Relaxed structures from a DFT study of these cases:
- a 2-atom Pd cluster on bare GaN(10-10)
- a single Pd adatom on bare GaN(10-10)
- a 3-atom Pd cluster on bare GaN(10-10)
- a 4-atom Pd cluster on bare GaN(10-10)
- a 5-atom Pd cluster on bare GaN(10-10)
- a 6-atom Pd cluster on bare GaN(10-10)

They can include metastable forms and reference structures, such as a clean host or a free molecule. Learned potentials proposed many of the starting structures, and made any amorphous part.

A slab (Ga48N48Pd4, net moment 2 μB), relaxed in r2SCAN+rVV10 with the first 48 atoms held:
100
Lattice="10.8451 0 0 -4.9375 9.0948 0 0 0 27.6" pbc="T T F"
N 8.517 0.959 2
N 0.464 2.475 2
N 3.256 3.991 2
N 6.048 5.507 2
N -2.005 7.022 2
N 0.787 8.538 2
Ga 1.319 0.9 2.248
Ga 4.111 2.416 2.248
Ga 6.903 3.932 2.248
Ga -1.15 5.448 2.248
Ga 1.642 6.964 2.248
Ga 4.434 8.479 2.248
Ga 6.825 0.746 2.797
Ga -1.228 2.262 2.797
Ga 1.564 3.778 2.797
Ga 4.356 5.293 2.797
Ga -3.697 6.809 2.797
Ga -0.904 8.325 2.797
N 3.105 0.939 2.882
N 5.898 2.455 2.882
N -2.156 3.97 2.882
N 0.637 5.486 2.882
N 3.429 7.002 2.882
N -4.624 8.518 2.882
N 7.118 0.207 4.729
N -0.935 1.723 4.729
N 1.857 3.238 4.729
N 4.649 4.754 4.729
N -3.404 6.27 4.729
N -0.612 7.786 4.729
Ga -0.011 0.02 4.779
Ga 2.781 1.536 4.779
Ga 5.573 3.052 4.779
Ga -2.48 4.567 4.779
Ga 0.312 6.083 4.779
Ga 3.105 7.599 4.779
N 1.699 0.199 5.649
Ga 8.215 1.514 5.622
N 4.491 1.715 5.649
Ga 0.162 3.03 5.622
N 7.284 3.231 5.649
Ga 2.955 4.546 5.622
N -0.77 4.747 5.649
Ga 5.747 6.062 5.622
N 2.023 6.263 5.649
Ga -2.306 7.578 5.622
N 4.815 7.778 5.649
Ga 0.486 9.093 5.622
Ga 1.401 0.762 7.518
N 8.526 0.962 7.458
Ga 4.181 2.269 7.502
N 0.452 2.471 7.497
Ga 6.99 3.794 7.502
N 3.249 3.983 7.483
Ga -1.074 5.298 7.519
N 6.053 5.507 7.483
Ga 1.711 6.826 7.499
N -1.999 7.023 7.486
Ga 4.512 8.346 7.499
N 0.782 8.536 7.461
Ga 6.809 0.793 8.331
Ga 4.345 5.307 8.34
N 3.095 0.975 8.433
Ga 9.573 2.28 8.396
N 5.876 2.496 8.369
Ga 1.547 3.793 8.363
N 8.668 3.998 8.427
N 0.635 5.508 8.417
Ga -3.703 6.832 8.357
N 3.425 7.005 8.383
Ga -0.908 8.366 8.368
N 6.207 8.535 8.409
N 7.139 0.183 10.096
Ga 3.104 7.604 10.237
N -0.613 7.748 10.232
Ga 0.031 0.035 10.304
N 9.895 1.698 10.27
Ga 5.615 2.994 10.273
N 1.883 3.221 10.287
N 4.647 4.736 10.262
Ga 0.286 6.04 10.318
N 7.45 6.231 10.271
Ga 2.844 1.501 10.384
Ga 8.369 4.486 10.377
Ga 0.073 3.149 10.899
Ga 2.868 4.703 10.916
Ga 5.679 6.184 10.901
Ga -2.379 7.716 10.888
Ga 0.52 9.091 11.039
N 4.568 1.683 11.136
N 4.816 7.795 11.125
N 1.706 0.201 11.153
Ga 8.124 1.492 11.189
N 7.265 3.175 11.155
N -0.771 4.735 11.157
N 1.998 6.314 11.182
Pd 3.959 8.848 12.787
Pd 6.088 1.451 12.884
Pd 1.666 7.756 12.864
Pd 7.359 0.345 14.721

A slab (Ga48N48Pd4, net moment 2 μB), relaxed in PBEsol with the first 48 atoms held:
100
Lattice="10.8451 0 0 -4.9375 9.0948 0 0 0 27.6" pbc="T T F"
N 8.517 0.959 2
N 0.464 2.475 2
N 3.256 3.991 2
N 6.048 5.507 2
N -2.005 7.022 2
N 0.787 8.538 2
Ga 1.319 0.9 2.248
Ga 4.111 2.416 2.248
Ga 6.903 3.932 2.248
Ga -1.15 5.448 2.248
Ga 1.642 6.964 2.248
Ga 4.434 8.479 2.248
Ga 6.825 0.746 2.797
Ga -1.228 2.262 2.797
Ga 1.564 3.778 2.797
Ga 4.356 5.293 2.797
Ga -3.697 6.809 2.797
Ga -0.904 8.325 2.797
N 3.105 0.939 2.882
N 5.898 2.455 2.882
N -2.156 3.97 2.882
N 0.637 5.486 2.882
N 3.429 7.002 2.882
N -4.624 8.518 2.882
N 7.118 0.207 4.729
N -0.935 1.723 4.729
N 1.857 3.238 4.729
N 4.649 4.754 4.729
N -3.404 6.27 4.729
N -0.612 7.786 4.729
Ga -0.011 0.02 4.779
Ga 2.781 1.536 4.779
Ga 5.573 3.052 4.779
Ga -2.48 4.567 4.779
Ga 0.312 6.083 4.779
Ga 3.105 7.599 4.779
N 1.699 0.199 5.649
Ga 8.215 1.514 5.622
N 4.491 1.715 5.649
Ga 0.162 3.03 5.622
N 7.284 3.231 5.649
Ga 2.955 4.546 5.622
N -0.77 4.747 5.649
Ga 5.747 6.062 5.622
N 2.023 6.263 5.649
Ga -2.306 7.578 5.622
N 4.815 7.778 5.649
Ga 0.486 9.093 5.622
Ga 1.394 0.768 7.5
N 8.512 0.956 7.466
Ga 4.186 2.269 7.524
N 0.469 2.478 7.461
Ga 6.97 3.785 7.504
N 3.245 3.985 7.499
Ga -1.068 5.313 7.501
N 6.047 5.505 7.482
Ga 1.722 6.828 7.511
N -1.997 7.025 7.479
Ga 4.508 8.345 7.503
N 0.787 8.545 7.498
Ga -1.244 2.296 8.346
Ga 6.828 0.787 8.394
N 3.073 0.961 8.435
N 5.881 2.484 8.426
Ga 1.529 3.781 8.399
N -2.171 4.003 8.378
Ga 4.345 5.31 8.364
N 0.626 5.506 8.411
Ga -3.695 6.834 8.361
N 3.43 7.028 8.424
Ga -0.932 8.352 8.387
N -4.626 8.529 8.395
N -0.892 1.699 10.12
N 7.438 6.245 10.227
Ga 0.039 0.007 10.257
N 7.15 0.198 10.274
N 1.837 3.193 10.291
Ga 8.339 4.491 10.267
N 4.667 4.722 10.283
Ga 0.371 6.087 10.297
Ga 3.089 7.574 10.32
N -0.606 7.771 10.257
Ga 2.811 1.488 10.354
Ga 5.617 2.993 10.371
Ga 5.362 0.14 10.889
Ga 2.864 4.66 10.889
Ga 5.692 6.174 10.915
Ga 8.279 1.572 11.141
N 7.322 3.187 11.141
N -0.77 4.756 11.071
N 1.73 0.114 11.229
N 4.488 1.71 11.181
Ga 0.098 2.995 11.203
N 2.037 6.258 11.165
Ga -2.278 7.49 11.229
N 4.817 7.798 11.184
Pd 9.411 0.011 12.777
Pd 0.84 1.185 12.787
Pd -1.402 5.572 12.753
Pd -1.415 2.697 13.134

A slab (Ga48N48Pd4, net moment 2 μB), relaxed in rev-vdW-DF2 with the first 48 atoms held:
100
Lattice="10.8451 0 0 -4.9375 9.0948 0 0 0 27.6" pbc="T T F"
N 8.517 0.959 2
N 0.464 2.475 2
N 3.256 3.991 2
N 6.048 5.507 2
N -2.005 7.022 2
N 0.787 8.538 2
Ga 1.319 0.9 2.248
Ga 4.111 2.416 2.248
Ga 6.903 3.932 2.248
Ga -1.15 5.448 2.248
Ga 1.642 6.964 2.248
Ga 4.434 8.479 2.248
Ga 6.825 0.746 2.797
Ga -1.228 2.262 2.797
Ga 1.564 3.778 2.797
Ga 4.356 5.293 2.797
Ga -3.697 6.809 2.797
Ga -0.904 8.325 2.797
N 3.105 0.939 2.882
N 5.898 2.455 2.882
N -2.156 3.97 2.882
N 0.637 5.486 2.882
N 3.429 7.002 2.882
N -4.624 8.518 2.882
N 7.118 0.207 4.729
N -0.935 1.723 4.729
N 1.857 3.238 4.729
N 4.649 4.754 4.729
N -3.404 6.27 4.729
N -0.612 7.786 4.729
Ga -0.011 0.02 4.779
Ga 2.781 1.536 4.779
Ga 5.573 3.052 4.779
Ga -2.48 4.567 4.779
Ga 0.312 6.083 4.779
Ga 3.105 7.599 4.779
N 1.699 0.199 5.649
Ga 8.215 1.514 5.622
N 4.491 1.715 5.649
Ga 0.162 3.03 5.622
N 7.284 3.231 5.649
Ga 2.955 4.546 5.622
N -0.77 4.747 5.649
Ga 5.747 6.062 5.622
N 2.023 6.263 5.649
Ga -2.306 7.578 5.622
N 4.815 7.778 5.649
Ga 0.486 9.093 5.622
Ga 1.397 0.765 7.517
N 8.512 0.958 7.483
Ga 4.188 2.267 7.542
N 0.467 2.478 7.478
Ga 6.972 3.781 7.522
N 3.244 3.986 7.514
Ga -1.066 5.309 7.518
N 6.046 5.505 7.497
Ga 1.722 6.825 7.529
N -1.997 7.026 7.492
Ga 4.508 8.341 7.52
N 0.787 8.546 7.511
Ga 6.829 0.782 8.428
Ga -1.24 2.289 8.388
Ga 1.531 3.777 8.435
N -2.169 4.002 8.415
Ga 4.346 5.306 8.397
N 0.626 5.507 8.449
Ga -3.692 6.829 8.395
Ga -0.929 8.348 8.421
N -4.627 8.53 8.427
N 3.073 0.963 8.471
N 5.88 2.485 8.464
N 3.429 7.028 8.46
N -0.894 1.701 10.183
Ga 0.04 0.003 10.298
N 7.151 0.2 10.322
N 1.831 3.194 10.342
Ga 8.345 4.49 10.313
N 4.665 4.722 10.329
Ga 0.368 6.082 10.347
N 7.444 6.247 10.272
N -0.608 7.772 10.299
Ga 2.811 1.487 10.402
Ga 5.617 2.991 10.425
Ga 3.091 7.57 10.37
Ga 5.366 0.13 10.976
Ga 2.866 4.653 10.98
Ga 5.703 6.161 10.998
Ga 8.277 1.569 11.221
N 7.321 3.197 11.211
N -0.776 4.763 11.156
N 2.033 6.262 11.239
N 4.822 7.797 11.246
N 1.723 0.119 11.288
N 4.485 1.711 11.256
Ga 0.097 2.992 11.29
Ga -2.275 7.491 11.305
Pd 0.862 1.172 12.901
Pd -1.385 5.616 12.866
Pd 4.462 9.072 12.888
Pd -1.422 2.689 13.257

A slab (Ga48N48Pd4, net moment 2 μB), relaxed in PBEsol with the first 48 atoms held:
100
Lattice="10.8451 0 0 -4.9375 9.0948 0 0 0 27.6" pbc="T T F"
N 8.517 0.959 2
N 0.464 2.475 2
N 3.256 3.991 2
N 6.048 5.507 2
N -2.005 7.022 2
N 0.787 8.538 2
Ga 1.319 0.9 2.248
Ga 4.111 2.416 2.248
Ga 6.903 3.932 2.248
Ga -1.15 5.448 2.248
Ga 1.642 6.964 2.248
Ga 4.434 8.479 2.248
Ga 6.825 0.746 2.797
Ga -1.228 2.262 2.797
Ga 1.564 3.778 2.797
Ga 4.356 5.293 2.797
Ga -3.697 6.809 2.797
Ga -0.904 8.325 2.797
N 3.105 0.939 2.882
N 5.898 2.455 2.882
N -2.156 3.97 2.882
N 0.637 5.486 2.882
N 3.429 7.002 2.882
N -4.624 8.518 2.882
N 7.118 0.207 4.729
N -0.935 1.723 4.729
N 1.857 3.238 4.729
N 4.649 4.754 4.729
N -3.404 6.27 4.729
N -0.612 7.786 4.729
Ga -0.011 0.02 4.779
Ga 2.781 1.536 4.779
Ga 5.573 3.052 4.779
Ga -2.48 4.567 4.779
Ga 0.312 6.083 4.779
Ga 3.105 7.599 4.779
N 1.699 0.199 5.649
Ga 8.215 1.514 5.622
N 4.491 1.715 5.649
Ga 0.162 3.03 5.622
N 7.284 3.231 5.649
Ga 2.955 4.546 5.622
N -0.77 4.747 5.649
Ga 5.747 6.062 5.622
N 2.023 6.263 5.649
Ga -2.306 7.578 5.622
N 4.815 7.778 5.649
Ga 0.486 9.093 5.622
Ga 1.403 0.755 7.523
N 8.522 0.963 7.463
Ga 4.179 2.268 7.506
N 0.462 2.472 7.488
Ga 6.987 3.793 7.506
N 3.254 3.988 7.487
Ga -1.08 5.303 7.524
N 6.058 5.508 7.486
Ga 1.712 6.825 7.503
N -1.995 7.03 7.501
Ga 4.511 8.345 7.503
N 0.778 8.531 7.46
Ga 6.793 0.787 8.331
N 3.093 0.974 8.436
Ga 9.586 2.289 8.37
N 5.873 2.498 8.38
Ga 1.55 3.797 8.365
N 8.661 3.999 8.448
Ga 4.352 5.309 8.35
N 0.629 5.508 8.421
Ga -3.7 6.83 8.373
N 3.428 7.006 8.395
Ga -0.896 8.372 8.406
N 6.204 8.529 8.425
N 7.124 0.175 10.094
N -0.894 1.705 10.231
Ga 0.046 0.021 10.325
Ga 5.6 2.98 10.291
N 1.888 3.211 10.281
N 4.667 4.747 10.278
Ga 0.272 6.057 10.318
N 7.441 6.237 10.302
Ga 3.096 7.603 10.251
N -0.579 7.789 10.282
Ga 2.847 1.487 10.389
Ga 8.358 4.49 10.405
Ga 0.086 3.174 10.89
Ga 2.887 4.674 10.917
Ga 5.66 6.226 10.931
Ga -2.357 7.722 10.904
Ga 8.212 1.473 11.031
Ga 5.5 0.068 11.204
N 1.709 0.197 11.178
N 4.546 1.699 11.174
N 7.268 3.137 11.17
N -0.779 4.745 11.178
N 1.999 6.276 11.156
N 4.783 7.839 11.208
Pd 1.619 7.562 12.786
Pd 6.7 1.733 12.887
Pd 3.779 8.868 12.851
Pd 6.932 0.061 14.715

A slab (Ga48N48Pd4, net moment 2 μB), relaxed in rev-vdW-DF2 with the first 48 atoms held:
100
Lattice="10.8451 0 0 -4.9375 9.0948 0 0 0 27.6" pbc="T T F"
N 8.517 0.959 2
N 0.464 2.475 2
N 3.256 3.991 2
N 6.048 5.507 2
N -2.005 7.022 2
N 0.787 8.538 2
Ga 1.319 0.9 2.248
Ga 4.111 2.416 2.248
Ga 6.903 3.932 2.248
Ga -1.15 5.448 2.248
Ga 1.642 6.964 2.248
Ga 4.434 8.479 2.248
Ga 6.825 0.746 2.797
Ga -1.228 2.262 2.797
Ga 1.564 3.778 2.797
Ga 4.356 5.293 2.797
Ga -3.697 6.809 2.797
Ga -0.904 8.325 2.797
N 3.105 0.939 2.882
N 5.898 2.455 2.882
N -2.156 3.97 2.882
N 0.637 5.486 2.882
N 3.429 7.002 2.882
N -4.624 8.518 2.882
N 7.118 0.207 4.729
N -0.935 1.723 4.729
N 1.857 3.238 4.729
N 4.649 4.754 4.729
N -3.404 6.27 4.729
N -0.612 7.786 4.729
Ga -0.011 0.02 4.779
Ga 2.781 1.536 4.779
Ga 5.573 3.052 4.779
Ga -2.48 4.567 4.779
Ga 0.312 6.083 4.779
Ga 3.105 7.599 4.779
N 1.699 0.199 5.649
Ga 8.215 1.514 5.622
N 4.491 1.715 5.649
Ga 0.162 3.03 5.622
N 7.284 3.231 5.649
Ga 2.955 4.546 5.622
N -0.77 4.747 5.649
Ga 5.747 6.062 5.622
N 2.023 6.263 5.649
Ga -2.306 7.578 5.622
N 4.815 7.778 5.649
Ga 0.486 9.093 5.622
Ga 1.404 0.752 7.541
N 8.52 0.964 7.48
Ga 4.18 2.264 7.524
N 0.46 2.472 7.503
Ga 6.99 3.789 7.525
N 3.252 3.988 7.501
Ga -1.078 5.301 7.542
N 6.058 5.509 7.501
Ga 1.712 6.822 7.52
N -1.995 7.032 7.515
Ga 4.514 8.344 7.521
N 0.778 8.534 7.477
Ga 6.797 0.78 8.374
Ga 9.588 2.285 8.407
N 5.874 2.496 8.415
Ga 1.551 3.793 8.399
Ga 4.354 5.306 8.383
Ga -3.698 6.827 8.406
N 3.427 7.007 8.426
Ga -0.894 8.367 8.44
N 3.092 0.974 8.474
N 8.663 4.001 8.484
N 0.629 5.509 8.457
N 6.204 8.531 8.461
N 7.125 0.175 10.156
N -0.9 1.703 10.283
Ga 5.602 2.978 10.336
N 1.885 3.211 10.327
N 4.668 4.744 10.32
N 7.443 6.239 10.346
Ga 3.101 7.596 10.295
N -0.578 7.789 10.329
Ga 0.045 0.015 10.376
Ga 2.847 1.485 10.442
Ga 0.277 6.053 10.368
Ga 8.361 4.492 10.455
Ga 0.087 3.162 10.982
Ga 2.894 4.662 11.003
Ga 5.667 6.212 11.016
Ga -2.351 7.715 10.994
Ga 8.209 1.472 11.119
N 4.544 1.705 11.245
N 7.266 3.145 11.234
N 2.003 6.277 11.223
Ga 5.5 0.064 11.283
N 1.705 0.2 11.255
N -0.778 4.749 11.253
N 4.781 7.834 11.273
Pd 1.6 7.55 12.894
Pd 6.691 1.77 13.008
Pd 3.792 8.872 12.964
Pd 6.909 0.07 14.849

A slab (Ga48N48Pd5), relaxed in r2SCAN+rVV10 with the first 48 atoms held:
101
Lattice="10.8451 0 0 -4.9375 9.0948 0 0 0 27.6" pbc="T T F"
N 8.517 0.959 2
N 0.464 2.475 2
N 3.256 3.991 2
N 6.048 5.507 2
N -2.005 7.022 2
N 0.787 8.538 2
Ga 1.319 0.9 2.248
Ga 4.111 2.416 2.248
Ga 6.903 3.932 2.248
Ga -1.15 5.448 2.248
Ga 1.642 6.964 2.248
Ga 4.434 8.479 2.248
Ga 6.825 0.746 2.797
Ga -1.228 2.262 2.797
Ga 1.564 3.778 2.797
Ga 4.356 5.293 2.797
Ga -3.697 6.809 2.797
Ga -0.904 8.325 2.797
N 3.105 0.939 2.882
N 5.898 2.455 2.882
N -2.156 3.97 2.882
N 0.637 5.486 2.882
N 3.429 7.002 2.882
N -4.624 8.518 2.882
N 7.118 0.207 4.729
N -0.935 1.723 4.729
N 1.857 3.238 4.729
N 4.649 4.754 4.729
N -3.404 6.27 4.729
N -0.612 7.786 4.729
Ga -0.011 0.02 4.779
Ga 2.781 1.536 4.779
Ga 5.573 3.052 4.779
Ga -2.48 4.567 4.779
Ga 0.312 6.083 4.779
Ga 3.105 7.599 4.779
N 1.699 0.199 5.649
Ga 8.215 1.514 5.622
N 4.491 1.715 5.649
Ga 0.162 3.03 5.622
N 7.284 3.231 5.649
Ga 2.955 4.546 5.622
N -0.77 4.747 5.649
Ga 5.747 6.062 5.622
N 2.023 6.263 5.649
Ga -2.306 7.578 5.622
N 4.815 7.778 5.649
Ga 0.486 9.093 5.622
Ga 1.394 0.767 7.502
N 8.512 0.953 7.46
Ga 4.179 2.273 7.513
N 0.471 2.476 7.46
Ga 6.962 3.791 7.481
N 3.246 3.991 7.501
Ga -1.064 5.321 7.481
N 6.04 5.506 7.475
Ga 1.726 6.829 7.513
N -2 7.029 7.475
Ga 4.505 8.344 7.502
N 0.792 8.547 7.502
N -2.162 3.982 8.323
Ga -3.718 6.849 8.349
Ga 6.848 0.774 8.405
N 3.078 0.965 8.43
Ga -1.232 2.27 8.352
N 5.892 2.474 8.402
Ga 1.528 3.773 8.405
Ga 4.344 5.331 8.377
N 0.623 5.502 8.403
N 3.422 7.039 8.43
Ga -0.929 8.356 8.377
N -4.638 8.542 8.393
N -0.922 1.697 10.134
Ga -2.465 4.539 10.134
N -3.393 6.249 10.166
N 7.179 0.222 10.303
Ga 5.542 2.998 10.277
N 1.812 3.195 10.302
N 4.649 4.724 10.255
Ga 0.375 6.08 10.277
N -0.586 7.769 10.255
Ga -4.925 9.071 10.279
Ga 2.796 1.495 10.352
Ga 3.131 7.565 10.352
Ga 5.385 0.138 10.889
Ga 2.86 4.654 10.889
N 7.291 3.245 11.049
N -0.784 4.746 11.045
Ga 5.784 6.035 11.124
Ga -2.306 7.534 11.119
N 1.736 0.113 11.186
N 4.495 1.706 11.157
N 2.029 6.254 11.158
N 4.868 7.7 11.188
Ga 8.318 1.572 11.262
Ga 0.059 2.975 11.26
Pd 7.023 4.299 12.746
Pd -1.518 5.54 12.745
Pd 0.794 1.177 12.792
Pd 4.489 9.068 12.792
Pd -1.438 2.653 13.312

A slab (Ga48N48Pd5), relaxed in r2SCAN+rVV10 with the first 48 atoms held:
101
Lattice="10.8451 0 0 -4.9375 9.0948 0 0 0 27.6" pbc="T T F"
N 8.517 0.959 2
N 0.464 2.475 2
N 3.256 3.991 2
N 6.048 5.507 2
N -2.005 7.022 2
N 0.787 8.538 2
Ga 1.319 0.9 2.248
Ga 4.111 2.416 2.248
Ga 6.903 3.932 2.248
Ga -1.15 5.448 2.248
Ga 1.642 6.964 2.248
Ga 4.434 8.479 2.248
Ga 6.825 0.746 2.797
Ga -1.228 2.262 2.797
Ga 1.564 3.778 2.797
Ga 4.356 5.293 2.797
Ga -3.697 6.809 2.797
Ga -0.904 8.325 2.797
N 3.105 0.939 2.882
N 5.898 2.455 2.882
N -2.156 3.97 2.882
N 0.637 5.486 2.882
N 3.429 7.002 2.882
N -4.624 8.518 2.882
N 7.118 0.207 4.729
N -0.935 1.723 4.729
N 1.857 3.238 4.729
N 4.649 4.754 4.729
N -3.404 6.27 4.729
N -0.612 7.786 4.729
Ga -0.011 0.02 4.779
Ga 2.781 1.536 4.779
Ga 5.573 3.052 4.779
Ga -2.48 4.567 4.779
Ga 0.312 6.083 4.779
Ga 3.105 7.599 4.779
N 1.699 0.199 5.649
Ga 8.215 1.514 5.622
N 4.491 1.715 5.649
Ga 0.162 3.03 5.622
N 7.284 3.231 5.649
Ga 2.955 4.546 5.622
N -0.77 4.747 5.649
Ga 5.747 6.062 5.622
N 2.023 6.263 5.649
Ga -2.306 7.578 5.622
N 4.815 7.778 5.649
Ga 0.486 9.093 5.622
Ga 1.395 0.756 7.51
N 8.515 0.957 7.483
Ga 4.19 2.273 7.51
N 0.464 2.471 7.485
Ga 6.979 3.788 7.513
N 3.26 3.989 7.485
Ga -1.077 5.311 7.501
N 6.051 5.507 7.483
Ga 1.717 6.827 7.501
N -2.008 7.02 7.459
Ga 4.514 8.337 7.513
N 0.791 8.54 7.459
Ga -0.929 8.371 8.334
Ga 6.793 0.769 8.364
N 3.081 0.983 8.412
Ga 9.602 2.281 8.356
N 5.877 2.483 8.419
Ga 1.558 3.789 8.354
N -2.158 3.991 8.409
Ga 4.348 5.316 8.357
N 0.635 5.489 8.397
Ga -3.699 6.848 8.364
N 3.413 7.015 8.409
N -4.637 8.55 8.419
N -0.599 7.762 10.103
N 7.145 0.182 10.213
N 7.448 6.235 10.213
Ga 2.819 1.466 10.345
N -0.914 1.705 10.273
N 1.867 3.22 10.284
Ga 8.341 4.527 10.31
N 4.652 4.727 10.273
Ga 0.312 6.084 10.259
Ga 3.151 7.597 10.31
Ga 5.589 2.996 10.353
Ga -4.91 9.072 10.352
Ga 8.127 1.639 10.888
Ga 0.084 3.168 10.924
Ga 2.881 4.687 10.924
Ga 5.691 6.204 10.888
N 1.722 0.153 11.148
N 4.518 1.671 11.148
Ga -2.254 7.556 11.078
Ga 0.476 9.039 11.077
N 7.283 3.224 11.153
N -0.792 4.776 11.17
N 2.01 6.297 11.17
N 4.821 7.775 11.153
Pd -1.167 6.127 12.842
Pd 1.08 7.347 12.843
Pd 4.626 0.786 13.161
Pd -2.537 8.674 13.161
Pd -0.652 7.856 14.746

A slab (Ga48N48Pd5, net moment 0.1 μB), relaxed in PBEsol with the first 48 atoms held:
101
Lattice="10.8451 0 0 -4.9375 9.0948 0 0 0 27.6" pbc="T T F"
N 8.517 0.959 2
N 0.464 2.475 2
N 3.256 3.991 2
N 6.048 5.507 2
N -2.005 7.022 2
N 0.787 8.538 2
Ga 1.319 0.9 2.248
Ga 4.111 2.416 2.248
Ga 6.903 3.932 2.248
Ga -1.15 5.448 2.248
Ga 1.642 6.964 2.248
Ga 4.434 8.479 2.248
Ga 6.825 0.746 2.797
Ga -1.228 2.262 2.797
Ga 1.564 3.778 2.797
Ga 4.356 5.293 2.797
Ga -3.697 6.809 2.797
Ga -0.904 8.325 2.797
N 3.105 0.939 2.882
N 5.898 2.455 2.882
N -2.156 3.97 2.882
N 0.637 5.486 2.882
N 3.429 7.002 2.882
N -4.624 8.518 2.882
N 7.118 0.207 4.729
N -0.935 1.723 4.729
N 1.857 3.238 4.729
N 4.649 4.754 4.729
N -3.404 6.27 4.729
N -0.612 7.786 4.729
Ga -0.011 0.02 4.779
Ga 2.781 1.536 4.779
Ga 5.573 3.052 4.779
Ga -2.48 4.567 4.779
Ga 0.312 6.083 4.779
Ga 3.105 7.599 4.779
N 1.699 0.199 5.649
Ga 8.215 1.514 5.622
N 4.491 1.715 5.649
Ga 0.162 3.03 5.622
N 7.284 3.231 5.649
Ga 2.955 4.546 5.622
N -0.77 4.747 5.649
Ga 5.747 6.062 5.622
N 2.023 6.263 5.649
Ga -2.306 7.578 5.622
N 4.815 7.778 5.649
Ga 0.486 9.093 5.622
Ga 1.393 0.766 7.507
N 8.511 0.953 7.462
Ga 4.178 2.271 7.518
N 0.472 2.476 7.462
Ga 6.962 3.791 7.486
N 3.247 3.992 7.505
Ga -1.064 5.322 7.486
N 6.041 5.507 7.478
Ga 1.727 6.828 7.518
N -2.001 7.029 7.478
Ga 4.506 8.344 7.507
N 0.791 8.546 7.505
N -2.163 3.984 8.334
Ga 6.847 0.773 8.411
N 3.075 0.964 8.44
Ga -1.233 2.271 8.354
N 5.891 2.474 8.411
Ga 1.53 3.773 8.411
Ga 4.346 5.33 8.387
N 0.624 5.502 8.411
Ga -3.718 6.848 8.36
N 3.424 7.041 8.441
Ga -0.93 8.354 8.387
N -4.638 8.542 8.405
N -0.92 1.694 10.135
Ga -2.466 4.542 10.153
N -3.394 6.253 10.18
N 7.182 0.219 10.312
Ga 5.538 2.997 10.289
N 1.812 3.191 10.311
N 4.65 4.726 10.266
Ga 0.378 6.082 10.289
N -0.588 7.769 10.266
Ga -4.922 9.066 10.294
Ga 2.797 1.492 10.365
Ga 3.133 7.562 10.365
Ga 5.383 0.14 10.893
Ga 2.858 4.657 10.892
N 7.289 3.238 11.06
N -0.778 4.746 11.06
N 1.738 0.11 11.22
N 4.492 1.706 11.177
Ga 5.793 6.021 11.158
N 2.03 6.257 11.177
Ga -2.297 7.518 11.156
N 4.87 7.697 11.22
Ga 8.319 1.57 11.26
Ga 0.06 2.973 11.259
Pd 7.043 4.272 12.748
Pd -1.51 5.513 12.749
Pd 0.792 1.166 12.779
Pd 4.499 9.066 12.779
Pd -1.434 2.643 13.299

A slab (Ga48N48Pd5, net moment 0.9 μB), relaxed in rev-vdW-DF2 with the first 48 atoms held:
101
Lattice="10.8451 0 0 -4.9375 9.0948 0 0 0 27.6" pbc="T T F"
N 8.517 0.959 2
N 0.464 2.475 2
N 3.256 3.991 2
N 6.048 5.507 2
N -2.005 7.022 2
N 0.787 8.538 2
Ga 1.319 0.9 2.248
Ga 4.111 2.416 2.248
Ga 6.903 3.932 2.248
Ga -1.15 5.448 2.248
Ga 1.642 6.964 2.248
Ga 4.434 8.479 2.248
Ga 6.825 0.746 2.797
Ga -1.228 2.262 2.797
Ga 1.564 3.778 2.797
Ga 4.356 5.293 2.797
Ga -3.697 6.809 2.797
Ga -0.904 8.325 2.797
N 3.105 0.939 2.882
N 5.898 2.455 2.882
N -2.156 3.97 2.882
N 0.637 5.486 2.882
N 3.429 7.002 2.882
N -4.624 8.518 2.882
N 7.118 0.207 4.729
N -0.935 1.723 4.729
N 1.857 3.238 4.729
N 4.649 4.754 4.729
N -3.404 6.27 4.729
N -0.612 7.786 4.729
Ga -0.011 0.02 4.779
Ga 2.781 1.536 4.779
Ga 5.573 3.052 4.779
Ga -2.48 4.567 4.779
Ga 0.312 6.083 4.779
Ga 3.105 7.599 4.779
N 1.699 0.199 5.649
Ga 8.215 1.514 5.622
N 4.491 1.715 5.649
Ga 0.162 3.03 5.622
N 7.284 3.231 5.649
Ga 2.955 4.546 5.622
N -0.77 4.747 5.649
Ga 5.747 6.062 5.622
N 2.023 6.263 5.649
Ga -2.306 7.578 5.622
N 4.815 7.778 5.649
Ga 0.486 9.093 5.622
Ga 1.396 0.765 7.522
N 8.512 0.956 7.481
Ga 4.181 2.27 7.535
N 0.469 2.477 7.481
Ga 6.966 3.788 7.506
N 3.247 3.993 7.518
Ga -1.064 5.316 7.506
N 6.041 5.507 7.492
Ga 1.726 6.825 7.535
N -2.002 7.029 7.492
Ga 4.506 8.34 7.522
N 0.791 8.547 7.518
Ga 6.846 0.769 8.442
Ga -1.231 2.267 8.399
N 5.891 2.475 8.448
Ga 1.533 3.773 8.442
N -2.163 3.983 8.38
Ga 4.35 5.326 8.42
N 0.623 5.503 8.448
Ga -3.713 6.839 8.398
Ga -0.928 8.348 8.42
N -4.637 8.541 8.432
N 3.076 0.965 8.474
N 3.423 7.04 8.474
N -0.92 1.695 10.204
Ga -2.464 4.538 10.217
N -3.395 6.254 10.23
Ga 5.544 2.995 10.343
N 4.652 4.73 10.308
Ga 0.376 6.077 10.343
N -0.593 7.77 10.308
Ga -4.919 9.061 10.325
N 7.179 0.219 10.357
Ga 2.8 1.491 10.408
N 1.813 3.193 10.357
Ga 3.132 7.559 10.408
Ga 5.382 0.13 10.979
Ga 2.867 4.652 10.979
N 7.286 3.242 11.145
N -0.78 4.751 11.146
Ga 5.799 6.012 11.245
Ga -2.293 7.507 11.245
N 1.727 0.115 11.273
Ga 8.308 1.558 11.33
N 4.489 1.71 11.251
Ga 0.075 2.976 11.33
N 2.028 6.262 11.251
N 4.871 7.71 11.273
Pd 0.839 1.145 12.9
Pd 6.987 4.289 12.859
Pd -1.496 5.573 12.858
Pd 4.49 9.015 12.9
Pd -1.431 2.635 13.38
